Relaxed structures: P-3m1 NiTe2(0001) on F-43m SiC(110)

8 cells of NiTe2(0001) on 8 of SiC(110), with [1-540] along [3-3-2]; the film is strained by +5.0% and −0.6% in the plane and −2.7% along its normal. The learned potential PET-MAD placed the film on the substrate, for up to three pairs of terminations. DFT then relaxed up to 6 Å on each side of the interface, with the rest of the substrate held and the rest of the film rigid, and the same atoms of each slab alone.

The interface (96 C, 24 Ni, 96 Si and 48 Te atoms), relaxed in r2SCAN+rVV10:
264
Lattice="-9.2285 -4.3503 0 6.1523 -8.7007 0 0 0 46.08" pbc="T T F"
C -3.079 -11.922 6.987
C -6.155 -7.572 6.987
C -3.079 -7.572 6.987
C -0.002 -7.572 6.987
C 3.074 -7.572 6.987
C -6.155 -3.221 6.987
C -3.079 -3.221 6.987
C -0.002 -3.221 6.987
Si -1.542 -11.099 7.224
Si -4.618 -6.748 7.224
Si -1.542 -6.748 7.224
Si 1.534 -6.748 7.224
Si 4.611 -6.748 7.224
Si -4.618 -2.398 7.224
Si -1.542 -2.398 7.224
Si 1.534 -2.398 7.224
C -4.616 -9.76 8.494
C -1.54 -9.76 8.494
C 1.536 -9.76 8.494
Si -3.077 -8.698 8.456
Si -0.001 -8.698 8.456
Si 3.075 -8.698 8.456
Si 6.151 -8.698 8.456
C -7.692 -5.41 8.494
C -4.616 -5.41 8.494
C -1.54 -5.41 8.494
C 1.536 -5.41 8.494
Si -6.154 -4.348 8.456
Si -3.077 -4.348 8.456
Si -0.001 -4.348 8.456
Si 3.075 -4.348 8.456
C -1.54 -1.059 8.494
C -3.078 -11.967 10.038
C -6.154 -7.616 10.038
C -3.078 -7.616 10.038
C -0.002 -7.616 10.038
C 3.075 -7.616 10.038
C -6.154 -3.266 10.038
C -3.078 -3.266 10.038
C -0.002 -3.266 10.038
Si -1.539 -10.878 10.064
Si -4.616 -6.528 10.064
Si -1.539 -6.528 10.064
Si 1.537 -6.528 10.064
Si 4.613 -6.528 10.064
Si -4.616 -2.178 10.064
Si -1.539 -2.178 10.064
Si 1.537 -2.178 10.064
C -4.616 -9.784 11.583
C -1.54 -9.784 11.583
C 1.536 -9.784 11.583
Si -3.077 -8.698 11.579
Si -0.001 -8.698 11.579
Si 3.075 -8.698 11.579
Si 6.151 -8.698 11.579
C -7.692 -5.434 11.583
C -4.616 -5.434 11.583
C -1.54 -5.434 11.583
C 1.536 -5.434 11.583
Si -6.153 -4.348 11.579
Si -3.077 -4.348 11.579
Si -0.001 -4.348 11.579
Si 3.075 -4.348 11.579
C -1.54 -1.084 11.583
C -3.076 -11.963 13.117
Si -1.538 -10.876 13.117
C -6.152 -7.613 13.117
C -3.076 -7.613 13.117
C 0 -7.613 13.117
C 3.076 -7.613 13.117
Si -4.614 -6.526 13.117
Si -1.538 -6.526 13.117
Si 1.538 -6.526 13.117
Si 4.614 -6.526 13.117
C -6.152 -3.263 13.117
C -3.076 -3.263 13.117
C 0 -3.263 13.117
Si -4.614 -2.175 13.117
Si -1.538 -2.175 13.117
Si 1.538 -2.175 13.117
C -4.614 -9.788 14.655
C -1.538 -9.788 14.655
C 1.538 -9.788 14.655
Si -3.076 -8.701 14.655
Si 0 -8.701 14.655
Si 3.076 -8.701 14.655
C -7.69 -5.438 14.655
C -4.614 -5.438 14.655
C -1.538 -5.438 14.655
C 1.538 -5.438 14.655
Si -6.152 -4.35 14.655
Si -3.076 -4.35 14.655
Si 0 -4.35 14.655
Si 3.076 -4.35 14.655
C -1.538 -1.088 14.655
Si 0 0 14.655
C -3.076 -11.963 16.194
Si -1.538 -10.876 16.194
C -6.152 -7.613 16.194
C -3.076 -7.613 16.194
C 0 -7.613 16.194
C 3.076 -7.613 16.194
Si -4.614 -6.526 16.194
Si -1.538 -6.526 16.194
Si 1.538 -6.526 16.194
Si 4.614 -6.526 16.194
C -6.152 -3.263 16.194
C -3.076 -3.263 16.194
C 0 -3.263 16.194
Si -4.614 -2.175 16.194
Si -1.538 -2.175 16.194
Si 1.538 -2.175 16.194
C -4.614 -9.788 17.732
C -1.538 -9.788 17.732
C 1.538 -9.788 17.732
Si -3.076 -8.701 17.732
Si 0 -8.701 17.732
Si 3.076 -8.701 17.732
C -7.69 -5.438 17.732
C -4.614 -5.438 17.732
C -1.538 -5.438 17.732
C 1.538 -5.438 17.732
Si -6.152 -4.35 17.732
Si -3.076 -4.35 17.732
Si 0 -4.35 17.732
Si 3.076 -4.35 17.732
C -1.538 -1.088 17.732
Si 0 0 17.732
C -3.075 -11.962 19.285
Si -4.612 -10.872 19.274
Si -1.539 -10.874 19.292
Si 1.534 -10.874 19.269
C -6.154 -7.612 19.27
C -3.075 -7.614 19.264
C -0.002 -7.611 19.267
C 3.075 -7.61 19.267
Si -4.619 -6.528 19.263
Si -1.541 -6.527 19.265
Si 1.537 -6.523 19.263
C -6.158 -3.263 19.287
C -3.08 -3.258 19.263
C -0.004 -3.26 19.274
Si -1.538 -2.17 19.273
Si 1.535 -2.175 19.273
C -4.61 -9.787 20.802
C 1.532 -9.783 20.801
Si -6.146 -8.698 20.809
Si -3.077 -8.701 20.801
Si -0.003 -8.696 20.802
Si 3.084 -8.701 20.801
C -7.704 -5.463 20.818
C -4.63 -5.447 20.791
C -1.543 -5.431 20.796
C 1.536 -5.416 20.787
Si -9.221 -4.35 20.833
Si -6.173 -4.369 20.824
Si -3.092 -4.36 20.786
Si -0.013 -4.348 20.811
C -1.532 -1.089 20.814
C -1.536 -9.788 20.855
C -3.065 -7.58 22.309
C 0.01 -7.559 22.324
C 3.085 -7.563 22.329
Si -1.556 -6.5 22.336
Si 1.551 -6.5 22.299
C -3.09 -3.252 22.295
Si -4.627 -2.204 22.329
C -3.065 -11.941 22.407
Si -1.528 -10.864 22.444
Si -4.58 -10.846 22.386
C -6.176 -7.616 22.372
Si -4.623 -6.529 22.352
C -6.171 -3.261 22.404
C -0.039 -3.3 22.391
Si -1.569 -2.179 22.374
Si 1.498 -2.206 22.39
Si 3.044 -8.778 23.736
C 1.566 -9.822 23.795
C -4.54 -9.729 23.831
Si -6.081 -8.796 23.838
Si -3.071 -8.667 23.815
Si 0.142 -8.697 23.794
C -7.758 -5.448 23.831
C -4.617 -5.424 23.793
Si -6.194 -4.567 23.781
Si -3.191 -4.33 23.791
C -1.608 -1.066 23.84
Si -0.05 -0.145 23.823
C -1.474 -9.61 23.944
C -1.634 -5.391 23.902
C 1.542 -5.447 23.866
Si -0.028 -4.415 23.921
Te 1.48 -7.01 25.481
Te -2.509 -6.591 25.617
Te -3.564 -2.441 25.834
Te -1.312 -9.905 26.216
Te 0.177 -3.142 26.189
Te 5.425 -7.93 26.293
Te -5.422 -8.389 26.362
Te -6.332 -4.729 26.445
Ni -0.82 -7.61 27.201
Ni 3.204 -8.458 27.416
Ni 0.451 -11.299 27.502
Ni -3.519 -10.107 27.537
Ni -4.766 -6.335 27.635
Ni 1.79 -4.574 27.639
Ni -1.881 -3.549 27.55
Ni -8.494 -5.108 27.704
Te 0.989 -8.962 28.491
Te -0.405 -5.41 28.478
Te 3.427 -6.27 28.723
Te -3.984 -4.146 28.682
Te -3.033 -7.906 28.763
Te -1.49 -1.36 28.812
Te -1.729 -11.609 28.997
Te -6.994 -6.758 29.012
Te -1.421 -9.48 31.406
Te -5.266 -8.392 31.406
Te 5.116 -7.848 31.406
Te 1.27 -6.761 31.406
Te -2.575 -5.673 31.406
Te -6.42 -4.585 31.406
Te 0.117 -2.954 31.406
Te -3.728 -1.867 31.406
Ni 0.233 -11.096 32.672
Ni -3.612 -10.008 32.672
Ni 2.924 -8.377 32.672
Ni -0.921 -7.289 32.672
Ni -4.766 -6.202 32.672
Ni -8.611 -5.114 32.672
Ni 1.771 -4.57 32.672
Ni -2.074 -3.483 32.672
Te -1.96 -11.622 33.937
Te 0.732 -8.903 33.937
Te -3.114 -7.815 33.937
Te -6.959 -6.727 33.937
Te 3.423 -6.184 33.937
Te -0.422 -5.096 33.937
Te -4.267 -4.008 33.937
Te -1.576 -1.29 33.937
Te 2.334 -10.452 36.605
Te -1.512 -9.365 36.605
Te -5.357 -8.277 36.605
Te 5.025 -7.733 36.605
Te 1.18 -6.646 36.605
Te -2.665 -5.558 36.605
Te -6.51 -4.47 36.605
Te 0.027 -2.839 36.605
Ni 0.132 -10.969 37.846
Ni -3.713 -9.881 37.846
Ni 2.824 -8.25 37.846
Ni -1.022 -7.162 37.846
Ni -4.867 -6.074 37.846
Ni -8.712 -4.987 37.846
Ni 1.67 -4.443 37.846
Ni -2.175 -3.356 37.846
Te -2.071 -11.483 39.126
Te 0.621 -8.764 39.126
Te -3.224 -7.677 39.126
Te -7.069 -6.589 39.126
Te 3.313 -6.045 39.126
Te -0.532 -4.958 39.126
Te -4.378 -3.87 39.126
Te -1.686 -1.151 39.126

The strained slab of P-3m1 NiTe2(0001) alone (24 Ni and 48 Te atoms), relaxed in r2SCAN+rVV10:
72
Lattice="-9.2285 -4.3503 0 6.1523 -8.7007 0 0 0 25.92" pbc="T T F"
Te -1.31 -9.57 6.526
Te -5.156 -8.482 6.525
Te 5.227 -7.938 6.526
Te 1.381 -6.851 6.525
Te -2.464 -5.763 6.526
Te -6.309 -4.676 6.525
Te 0.228 -3.044 6.526
Te -3.617 -1.957 6.525
Ni 0.341 -11.188 7.807
Ni -3.505 -10.1 7.807
Ni 3.032 -8.469 7.807
Ni -0.813 -7.381 7.807
Ni -4.658 -6.293 7.807
Ni -8.503 -5.206 7.807
Ni 1.879 -4.662 7.807
Ni -1.966 -3.574 7.807
Te -1.848 -11.718 9.059
Te 0.844 -8.999 9.059
Te -3.001 -7.911 9.059
Te -6.847 -6.824 9.059
Te 3.535 -6.28 9.059
Te -0.31 -5.192 9.059
Te -4.155 -4.104 9.059
Te -1.464 -1.385 9.059
Te -1.424 -9.451 11.699
Te -5.269 -8.364 11.699
Te 5.112 -7.82 11.699
Te 1.267 -6.732 11.699
Te -2.578 -5.645 11.699
Te -6.423 -4.557 11.699
Te 0.114 -2.926 11.699
Te -3.731 -1.838 11.699
Ni 0.23 -11.067 12.964
Ni -3.616 -9.98 12.964
Ni 2.921 -8.348 12.964
Ni -0.924 -7.261 12.964
Ni -4.769 -6.173 12.964
Ni -8.614 -5.085 12.964
Ni 1.768 -4.542 12.964
Ni -2.077 -3.454 12.964
Te -1.963 -11.593 14.23
Te 0.728 -8.874 14.23
Te -3.117 -7.787 14.23
Te -6.962 -6.699 14.23
Te 3.42 -6.155 14.23
Te -0.425 -5.067 14.23
Te -4.27 -3.98 14.23
Te -1.579 -1.261 14.23
Te 2.331 -10.424 16.897
Te -1.515 -9.336 16.897
Te -5.36 -8.248 16.897
Te 5.022 -7.705 16.897
Te 1.177 -6.617 16.897
Te -2.668 -5.53 16.897
Te -6.513 -4.442 16.897
Te 0.023 -2.811 16.897
Ni 0.129 -10.94 18.138
Ni -3.717 -9.852 18.138
Ni 2.82 -8.221 18.138
Ni -1.025 -7.134 18.138
Ni -4.87 -6.046 18.138
Ni -8.715 -4.958 18.138
Ni 1.667 -4.415 18.138
Ni -2.179 -3.327 18.138
Te -2.074 -11.455 19.418
Te 0.618 -8.736 19.418
Te -3.227 -7.648 19.418
Te -7.073 -6.56 19.418
Te 3.31 -6.017 19.418
Te -0.536 -4.929 19.418
Te -4.381 -3.841 19.418
Te -1.689 -1.123 19.418
